Relaxed surfaces of Mo8ReAl6N18 (Amm2)

Miller indices refer to the conventional cell with roughly a = 30.4 Å, b = 8.5 Å, c = 4.9 Å. A slab's termination, or an adsorbate's site, needn't be the most stable one. Unless it was free, the lattice is the bulk crystal's, which may come from another functional.

A (100) slab with MoN6Re2 beyond the crystal's formula (Al12Mo17N42Re4), relaxed in r2SCAN:
75
Lattice="4.9281 0 0 -2.4668 4.2662 0 0 0 47.5553" pbc="T T F"
N 1.643 2.849 7.444
N 4.066 1.442 7.451
N -0.788 4.242 7.451
Mo 0.809 1.402 8.593
Re 3.266 2.869 8.602
Re 0.849 4.264 8.602
N 4.038 1.5 9.939
N 1.606 2.783 9.935
N -0.723 4.246 9.939
Al 2.459 1.423 11.164
Al 0.001 2.841 11.164
N 3.197 0.001 12.381
N 0.865 1.5 12.376
N -1.6 2.768 12.381
Mo 1.603 0 13.687
Mo -0.802 1.388 13.687
Mo 1.661 2.88 13.687
N 3.196 0.001 14.995
N 0.866 1.5 14.995
N -1.599 2.767 14.995
Al 2.463 1.423 16.208
Al -0.001 2.845 16.208
N 1.733 0.001 17.426
N -0.867 1.501 17.426
N 1.596 2.767 17.426
Mo 3.326 0.001 18.733
Mo 0.801 1.388 18.733
Mo -1.664 2.88 18.733
N 1.733 0.001 20.04
N -0.867 1.501 20.04
N 1.597 2.767 20.04
Al 2.463 1.423 21.255
Al -0.001 2.845 21.255
N 3.196 0.001 22.47
N 0.865 1.5 22.47
N -1.599 2.767 22.47
Mo 1.603 0.001 23.778
Mo -0.802 1.388 23.778
Mo 1.661 2.879 23.778
N 3.196 0.001 25.085
N 0.865 1.5 25.085
N -1.599 2.767 25.085
Al 2.463 1.423 26.301
Al -0.001 2.845 26.301
N 1.733 0.001 27.515
N -0.867 1.501 27.515
N 1.597 2.767 27.515
Mo 3.326 0.001 28.823
Mo 0.801 1.388 28.823
Mo -1.664 2.88 28.823
N 1.733 0.001 30.13
N -0.867 1.501 30.13
N 1.596 2.767 30.13
Al 2.463 1.423 31.347
Al -0.001 2.845 31.347
N 3.196 0.001 32.56
N 0.866 1.5 32.56
N -1.599 2.767 32.56
Mo 1.603 0 33.868
Mo -0.802 1.388 33.868
Mo 1.661 2.88 33.868
N 3.197 0.001 35.174
N 0.865 1.5 35.179
N -1.6 2.768 35.174
Al 2.459 1.423 36.391
Al 0.001 2.841 36.391
N 4.038 1.5 37.616
N 1.606 2.783 37.62
N -0.723 4.246 37.616
Mo 0.809 1.402 38.963
Re 3.266 2.869 38.953
Re 0.849 4.264 38.953
N 4.066 1.442 40.104
N 1.643 2.849 40.111
N -0.788 4.242 40.104

A (100) slab with Mo2N10Re4 beyond the crystal's formula (Al24Mo34N82Re8), relaxed in r2SCAN:
148
Lattice="4.9281 0 0 0.0056 8.5324 0 0 0 47.5553" pbc="T T F"
N 1.601 2.821 7.443
N 4.106 1.364 7.464
N 4.135 4.338 7.466
N 1.662 5.708 7.474
N 1.701 8.52 7.484
Re 3.304 0.017 8.614
Re 0.804 1.391 8.629
Mo 3.259 2.853 8.598
Re 0.848 4.266 8.632
Re 3.266 5.634 8.604
Mo 0.856 7.121 8.603
N 1.578 2.763 9.942
N 4.049 7.031 9.885
N 1.74 0.008 9.969
N 4.067 1.484 9.951
N 4.208 4.281 9.958
N 1.609 5.757 9.968
Al 2.469 1.425 11.178
Al 4.922 2.847 11.175
Al 0.004 5.702 11.163
Al 2.475 7.11 11.165
N 3.202 0 12.386
N 0.869 1.503 12.386
N 3.333 2.769 12.383
N 0.738 4.268 12.387
N 3.34 5.773 12.381
N 0.87 7.037 12.383
Mo 1.606 0.002 13.691
Mo 4.131 1.39 13.693
Mo 1.666 2.882 13.693
Mo 4.072 4.27 13.69
Mo 1.668 5.657 13.689
Mo 4.135 7.148 13.693
N 3.198 0.002 15
N 0.87 1.502 15
N 3.335 2.77 14.999
N 0.737 4.27 14.999
N 3.336 5.768 14.998
N 0.874 7.035 14.999
Al 2.467 1.425 16.212
Al 0.003 2.847 16.213
Al 0.007 5.691 16.212
Al 2.471 7.112 16.212
N 1.735 0.003 17.428
N 4.065 1.502 17.428
N 1.602 2.769 17.428
N 4.202 4.269 17.428
N 1.604 5.768 17.428
N 4.069 7.035 17.427
Mo 3.328 0.003 18.734
Mo 0.805 1.39 18.735
Mo 3.27 2.881 18.735
Mo 0.867 4.269 18.735
Mo 3.271 5.656 18.735
Mo 0.808 7.148 18.734
N 1.735 0.003 20.042
N 4.065 1.502 20.042
N 1.602 2.769 20.042
N 4.202 4.269 20.042
N 1.604 5.768 20.042
N 4.069 7.035 20.042
Al 2.468 1.425 21.256
Al 0.004 2.847 21.256
Al 0.006 5.691 21.256
Al 2.471 7.113 21.256
N 3.198 0.003 22.471
N 0.87 1.503 22.471
N 3.334 2.77 22.471
N 0.737 4.269 22.471
N 3.336 5.769 22.471
N 0.873 7.036 22.471
Mo 1.605 0.003 23.778
Mo 4.13 1.391 23.778
Mo 1.667 2.882 23.778
Mo 4.072 4.269 23.778
Mo 1.669 5.657 23.778
Mo 4.134 7.148 23.778
N 3.198 0.003 25.085
N 0.87 1.503 25.085
N 3.334 2.77 25.085
N 0.737 4.269 25.085
N 3.336 5.769 25.085
N 0.873 7.036 25.085
Al 2.468 1.425 26.3
Al 0.004 2.847 26.3
Al 0.006 5.691 26.3
Al 2.471 7.113 26.3
N 1.735 0.003 27.514
N 4.065 1.502 27.513
N 1.602 2.769 27.513
N 4.202 4.269 27.513
N 1.604 5.768 27.513
N 4.069 7.035 27.514
Mo 3.328 0.003 28.821
Mo 0.805 1.39 28.821
Mo 3.27 2.881 28.821
Mo 0.867 4.269 28.821
Mo 3.271 5.656 28.821
Mo 0.808 7.148 28.821
N 1.735 0.003 30.128
N 4.065 1.502 30.128
N 1.602 2.769 30.128
N 4.202 4.269 30.128
N 1.604 5.768 30.128
N 4.069 7.035 30.128
Al 2.467 1.425 31.343
Al 0.003 2.847 31.343
Al 0.007 5.691 31.343
Al 2.471 7.112 31.343
N 3.198 0.002 32.556
N 0.87 1.502 32.555
N 3.335 2.77 32.556
N 0.737 4.27 32.556
N 3.336 5.768 32.557
N 0.874 7.035 32.556
Mo 1.606 0.002 33.864
Mo 4.131 1.39 33.862
Mo 1.666 2.882 33.862
Mo 4.072 4.27 33.865
Mo 1.668 5.657 33.866
Mo 4.135 7.148 33.862
N 3.202 0 35.17
N 0.869 1.503 35.169
N 3.333 2.769 35.173
N 0.738 4.268 35.169
N 3.34 5.773 35.174
N 0.87 7.037 35.173
Al 2.469 1.425 36.377
Al 4.922 2.847 36.381
Al 0.004 5.702 36.393
Al 2.475 7.11 36.39
N 1.74 0.008 37.586
N 4.067 1.484 37.604
N 1.578 2.763 37.614
N 4.208 4.281 37.597
N 1.609 5.757 37.588
N 4.049 7.031 37.671
Re 3.304 0.017 38.941
Re 0.804 1.391 38.926
Re 0.848 4.266 38.923
Mo 3.259 2.853 38.957
Re 3.266 5.634 38.951
Mo 0.856 7.121 38.952
N 4.106 1.364 40.092
N 1.601 2.821 40.113
N 4.135 4.338 40.089
N 1.662 5.708 40.082
N 1.701 8.52 40.072

A (100) slab with MoN4Re2 beyond the crystal's formula (Al12Mo17N40Re4), relaxed in r2SCAN:
73
Lattice="4.9281 0 0 -2.4668 4.2662 0 0 0 47.5553" pbc="T T F"
N 4.066 1.45 7.482
N 1.652 2.861 7.476
Re 3.363 0.009 8.614
Mo 0.809 1.442 8.604
Re 3.263 2.847 8.635
N -0.716 4.252 9.879
N 4.056 1.501 9.978
N 1.599 2.77 9.977
Al 2.451 1.414 11.171
Al -0.006 2.846 11.173
N 3.183 0 12.383
N 0.859 1.494 12.385
N 3.322 2.771 12.386
Mo 4.118 1.388 13.691
Mo 1.654 2.878 13.691
Mo -0.872 4.265 13.695
N 0.858 1.5 15
N 3.321 2.765 15
N 0.722 4.266 15
Al 2.457 1.422 16.214
Al -0.008 2.843 16.214
N 4.055 1.499 17.429
N 1.59 2.766 17.429
N -0.74 4.265 17.429
Mo 0.795 1.387 18.736
Mo 3.258 2.878 18.736
Mo 0.853 4.265 18.736
N 4.055 1.499 20.043
N 1.59 2.766 20.043
N -0.74 4.265 20.043
Al 2.457 1.421 21.257
Al -0.007 2.843 21.257
N 0.859 1.498 22.471
N 3.323 2.765 22.471
N 0.723 4.265 22.471
Mo 4.12 1.386 23.778
Mo 1.655 2.878 23.778
Mo -0.87 4.265 23.778
N 0.859 1.498 25.085
N 3.323 2.765 25.085
N 0.723 4.265 25.085
Al 2.457 1.421 26.299
Al -0.007 2.843 26.299
N 4.055 1.499 27.513
N 1.59 2.766 27.513
N -0.74 4.265 27.513
Mo 0.795 1.387 28.82
Mo 3.258 2.878 28.82
Mo 0.853 4.265 28.82
N 4.055 1.499 30.127
N 1.59 2.766 30.127
N -0.74 4.265 30.127
Al 2.457 1.422 31.341
Al -0.008 2.843 31.341
N 0.858 1.5 32.555
N 3.321 2.765 32.555
N 0.722 4.266 32.556
Mo 4.118 1.388 33.864
Mo 1.654 2.878 33.864
Mo -0.872 4.265 33.86
N 3.183 0 35.173
N 0.859 1.494 35.171
N 3.322 2.771 35.169
Al 2.451 1.414 36.384
Al -0.006 2.846 36.383
N 4.056 1.501 37.577
N 1.599 2.77 37.578
N -0.716 4.252 37.677
Re 3.363 0.009 38.942
Re 3.263 2.847 38.921
Mo 0.809 1.442 38.951
N 4.066 1.45 40.073
N 1.652 2.861 40.079
